Relaxed surfaces of AgPd7O12 (P2/m)

Miller indices refer to the conventional cell with roughly a = 6.3 Å, b = 3.1 Å, c = 12.6 Å, beta = 107.6°. A slab's termination, or an adsorbate's site, needn't be the most stable one. Unless it was free, the lattice is the bulk crystal's, which may come from another functional.

A (001) slab with O2H added as an adsorbate (Ag2HO26Pd14), relaxed in RPBE with the first 20 atoms held:
43
Lattice="6.2678 0 0 0 6.353 0 0 0 25.2854" pbc="T T F"
O 0 3.513 5.987
O 3.134 3.513 5.987
O 1.567 0.778 6.342
O 4.701 0.778 6.342
Pd 1.567 2.83 7.036
Pd 4.701 2.83 7.036
Pd 0 6.033 7.08
Pd 3.134 6.033 7.08
O 1.567 4.863 7.847
O 4.701 4.863 7.847
O 0 2.114 8.118
O 3.134 2.114 8.118
O 0 6.283 9.636
O 3.134 6.283 9.636
Pd 0 1.878 10.086
Pd 3.134 1.878 10.086
Pd 1.567 5.054 10.086
Pd 4.701 5.054 10.086
O 0 3.826 10.536
O 3.134 3.826 10.536
O -0.001 1.633 12.048
O 3.133 1.648 12.049
O 1.565 5.284 12.353
O 4.7 5.284 12.355
Pd 1.572 0.967 13.148
Pd 4.695 0.967 13.149
Pd 3.131 4.102 13.095
Pd 6.266 4.099 13.104
O 1.57 2.983 13.841
O 4.692 2.982 13.841
O 3.133 0.323 14.247
O 0.002 0.311 14.279
O 6.246 4.33 15.961
O 3.11 4.375 16.106
Ag 6.245 0.039 16.405
Ag 3.115 0.076 16.522
Pd 1.547 3.2 16.546
Pd 4.676 3.203 16.54
O 6.24 2.039 17.045
O 3.116 2.07 17.131
O 6.068 5.809 18.417
O 0.343 0.352 19.346
H 5.905 1.026 19.452
